Relaxed structures: Fm-3m LaMg3(110) on Fm-3m TaN(100)

3 cells of LaMg3(110) on 12 of TaN(100), with [1-1-2] along [010]; the film is strained by +1.8% and −4.1% in the plane and +0.9% along its normal. The learned potential PET-MAD placed the film on the substrate, for up to three pairs of terminations. DFT then relaxed up to 6 Å on each side of the interface, with the rest of the substrate held and the rest of the film rigid, and the same atoms of each slab alone.

The interface (15 La, 45 Mg, 72 N and 72 Ta atoms), relaxed in r2SCAN+rVV10:
204
Lattice="-6.2063 6.2063 0 -9.3095 -9.3095 0 0 0 38.4" pbc="T T F"
N -9.587 -6.307 6.886
N -6.484 -6.307 6.886
N -12.69 -3.204 6.886
N -9.587 -3.204 6.886
N -6.484 -3.204 6.886
N -3.381 -3.204 6.886
N -9.587 -0.101 6.886
N -6.484 -0.101 6.886
N -3.381 -0.101 6.886
N -0.277 -0.101 6.886
N -6.484 3.003 6.886
N -3.381 3.003 6.886
Ta -8.037 -7.862 7.247
Ta -11.14 -4.759 7.247
Ta -8.037 -4.759 7.247
Ta -4.934 -4.759 7.247
Ta -11.14 -1.656 7.247
Ta -8.037 -1.656 7.247
Ta -4.934 -1.656 7.247
Ta -1.831 -1.655 7.247
Ta -8.037 1.448 7.247
Ta -4.934 1.448 7.247
Ta -1.831 1.448 7.247
Ta -4.934 4.551 7.247
Ta -9.547 -6.285 9.173
Ta -6.444 -6.285 9.173
Ta -12.65 -3.182 9.173
Ta -9.547 -3.182 9.173
Ta -6.444 -3.182 9.173
Ta -3.341 -3.182 9.173
Ta -9.547 -0.079 9.173
Ta -6.444 -0.079 9.173
Ta -3.341 -0.079 9.173
Ta -0.238 -0.079 9.173
Ta -6.444 3.025 9.173
Ta -3.341 3.025 9.173
N -7.995 -7.833 9.424
N -11.098 -4.73 9.424
N -7.995 -4.73 9.424
N -4.892 -4.73 9.424
N -11.098 -1.627 9.424
N -7.995 -1.627 9.424
N -4.892 -1.627 9.424
N -1.789 -1.627 9.424
N -7.995 1.476 9.424
N -4.892 1.476 9.424
N -1.789 1.476 9.424
N -4.892 4.579 9.424
N -9.61 -6.299 11.427
N -6.507 -6.299 11.427
N -12.714 -3.196 11.427
N -9.61 -3.196 11.427
N -6.507 -3.196 11.427
N -3.404 -3.196 11.427
N -9.61 -0.093 11.427
N -6.507 -0.093 11.427
N -3.404 -0.093 11.427
N -0.301 -0.093 11.427
N -6.507 3.011 11.427
N -3.404 3.011 11.427
Ta -8.05 -7.848 11.639
Ta -11.154 -4.745 11.639
Ta -8.05 -4.745 11.639
Ta -4.947 -4.745 11.639
Ta -11.154 -1.641 11.639
Ta -8.05 -1.641 11.639
Ta -4.947 -1.641 11.639
Ta -1.844 -1.641 11.639
Ta -8.05 1.462 11.639
Ta -4.947 1.462 11.639
Ta -1.844 1.462 11.639
Ta -4.947 4.565 11.639
Ta -6.385 -6.245 13.634
Ta -6.523 -3.256 13.63
Ta -12.831 -3.194 13.642
Ta -3.21 -3.191 13.641
Ta -9.457 -3.102 13.619
Ta -9.675 -0.168 13.616
Ta -6.326 -0.084 13.641
Ta -3.531 -0.117 13.645
Ta -0.096 -0.045 13.639
Ta -9.716 -6.299 13.656
Ta -6.588 2.997 13.665
Ta -3.225 3.021 13.661
N -11.116 -4.574 13.78
N -1.787 -1.477 13.763
N -8.023 1.299 13.797
N -1.836 1.302 13.794
N -4.929 4.433 13.845
N -8.007 -7.696 13.891
N -8.075 -4.815 13.863
N -4.849 -4.673 13.877
N -4.92 -1.787 13.881
N -11.195 -1.732 13.864
N -7.938 -1.565 13.893
N -4.895 1.593 13.86
N -3.306 -3.088 15.833
N -9.556 -0.153 15.847
N -9.639 -6.418 15.866
N -6.456 -6.205 15.886
Ta -11.007 -4.754 15.939
N -6.468 -3.278 15.93
N -12.667 -3.23 15.918
N -9.615 -3.111 15.852
N -3.324 -0.214 15.857
N -6.476 -0.046 15.914
N -0.291 0.022 15.866
N -6.488 2.841 15.887
N -3.343 3.133 15.869
Ta -7.865 4.541 15.913
Ta -8.154 1.444 15.976
Ta -1.965 1.44 15.955
Ta -7.993 -7.822 16.129
Ta -8.137 -4.771 16.08
Ta -4.805 -4.718 16.104
Ta -7.984 -1.667 16.124
Ta -11.156 -1.568 16.078
Ta -4.94 -1.645 16.114
Ta -4.81 1.443 16.071
Ta -5.035 4.545 16.053
N -11.16 -4.732 18.027
Ta -3.51 -3.259 18.039
Ta -9.431 -3.192 18.046
N -1.842 -1.661 18.008
N -8.011 1.466 18.036
Ta -9.47 -6.235 18.057
Ta -12.746 -3.06 18.084
Ta -6.522 -3.13 18.128
Ta -9.633 -0.206 18.094
Ta -6.431 -0.212 18.125
Ta -3.475 -0.075 18.061
N -1.784 1.447 18.07
Ta -3.488 2.944 18.074
Ta -6.334 3.117 18.062
Ta -6.339 6.07 18.059
Ta -6.526 -6.399 18.151
N -5.002 -4.809 18.311
N -7.943 -4.741 18.344
N -11.099 -1.749 18.284
N -5.039 1.418 18.315
N -4.785 4.615 18.333
N -4.898 -1.683 18.426
N -8.025 -1.601 18.425
N -8.111 -7.824 18.488
Mg -1.857 -1.747 20.134
Mg -11.35 -4.872 20.231
Mg -8.046 1.641 20.205
Mg -8.31 -4.572 20.542
Mg -10.812 -2.071 20.495
Mg -7.938 -1.207 20.63
La -1.647 1.376 20.643
Mg -4.787 -1.8 20.701
Mg -5.216 4.886 20.714
Mg -13.732 -1.356 20.832
La -11.145 1.111 20.843
La -4.918 1.483 20.881
Mg -9.61 -5.46 23.099
La -12.354 -3.671 23.337
Mg -10.114 -1.149 23.34
La -2.167 -1.628 23.427
Mg -7.798 0.971 23.45
Mg -9.091 -8.624 23.466
La -7.344 -2.82 23.476
Mg -5.095 -0.421 23.58
Mg -5.43 3.359 23.57
Mg -6.769 -6.295 23.668
Mg -4.363 -3.883 23.738
Mg -2.743 1.93 23.781
La -9.422 -6.827 26.192
Mg -12.32 -5.538 26.192
Mg -7.148 -4.503 26.192
Mg -9.939 -3.208 26.192
Mg -4.767 -2.174 26.192
Mg -12.73 -1.911 26.192
Mg -7.558 -0.877 26.192
Mg -2.386 0.158 26.192
La -10.456 0.414 26.192
La -5.284 1.448 26.192
Mg -8.183 2.738 26.192
Mg -5.801 5.067 26.192
Mg -9.23 -8.63 28.775
Mg -9.626 -5.027 28.775
Mg -4.454 -3.993 28.775
Mg -10.264 -1.389 28.775
Mg -5.092 -0.354 28.775
Mg -5.488 3.247 28.775
Mg -6.843 -6.315 28.862
La -12.531 -3.724 28.888
La -7.359 -2.69 28.888
La -2.188 -1.655 28.888
Mg -7.878 0.926 28.862
Mg -2.706 1.96 28.862
Mg -9.952 -3.21 31.236
Mg -4.78 -2.176 31.236
Mg -5.814 5.065 31.236
La -9.438 -6.831 31.413
La -10.472 0.41 31.413
La -5.3 1.444 31.413
Mg -12.34 -5.459 31.601
Mg -7.168 -4.425 31.601
Mg -12.741 -1.992 31.595
Mg -7.569 -0.957 31.595
Mg -2.397 0.077 31.595
Mg -8.202 2.816 31.601

The strained slab of Fm-3m LaMg3(110) alone (15 La and 45 Mg atoms), relaxed in r2SCAN+rVV10:
60
Lattice="-6.2063 6.2063 0 -9.3095 -9.3095 0 0 0 24" pbc="T T F"
Mg -12.316 -5.325 6.487
Mg -7.144 -4.292 6.489
Mg -12.721 -1.888 6.488
Mg -7.549 -0.856 6.487
Mg -2.377 0.179 6.488
Mg -8.178 2.95 6.487
La -9.415 -6.71 6.655
La -10.449 0.531 6.655
La -5.278 1.565 6.655
Mg -9.932 -3.09 6.904
Mg -4.76 -2.056 6.905
Mg -5.795 5.185 6.905
Mg -6.828 -6.193 9.291
La -12.517 -3.608 9.282
La -7.345 -2.573 9.283
La -2.173 -1.539 9.283
Mg -7.862 1.048 9.29
Mg -2.69 2.082 9.29
Mg -9.21 -8.505 9.377
Mg -9.618 -4.916 9.378
Mg -4.446 -3.883 9.378
Mg -10.244 -1.264 9.377
Mg -5.072 -0.229 9.378
Mg -5.481 3.358 9.378
La -9.41 -6.71 12.011
Mg -12.308 -5.42 12.011
Mg -7.136 -4.386 12.011
Mg -9.927 -3.091 12.011
Mg -4.755 -2.056 12.011
Mg -12.718 -1.794 12.011
Mg -7.546 -0.759 12.011
Mg -2.374 0.275 12.011
La -10.444 0.531 12.011
La -5.272 1.565 12.011
Mg -8.171 2.855 12.011
Mg -5.789 5.184 12.011
Mg -9.218 -8.512 14.594
Mg -9.614 -4.91 14.594
Mg -4.442 -3.876 14.594
Mg -10.252 -1.272 14.594
Mg -5.08 -0.237 14.594
Mg -5.476 3.365 14.594
Mg -6.831 -6.197 14.681
La -12.519 -3.607 14.707
La -7.347 -2.572 14.707
La -2.175 -1.538 14.707
Mg -7.866 1.043 14.681
Mg -2.694 2.078 14.681
Mg -9.94 -3.093 17.055
Mg -4.768 -2.058 17.055
Mg -5.802 5.182 17.055
La -9.426 -6.714 17.232
La -10.46 0.527 17.232
La -5.288 1.561 17.232
Mg -12.328 -5.342 17.419
Mg -7.156 -4.307 17.419
Mg -12.729 -1.875 17.414
Mg -7.557 -0.84 17.414
Mg -2.385 0.194 17.414
Mg -8.19 2.933 17.419
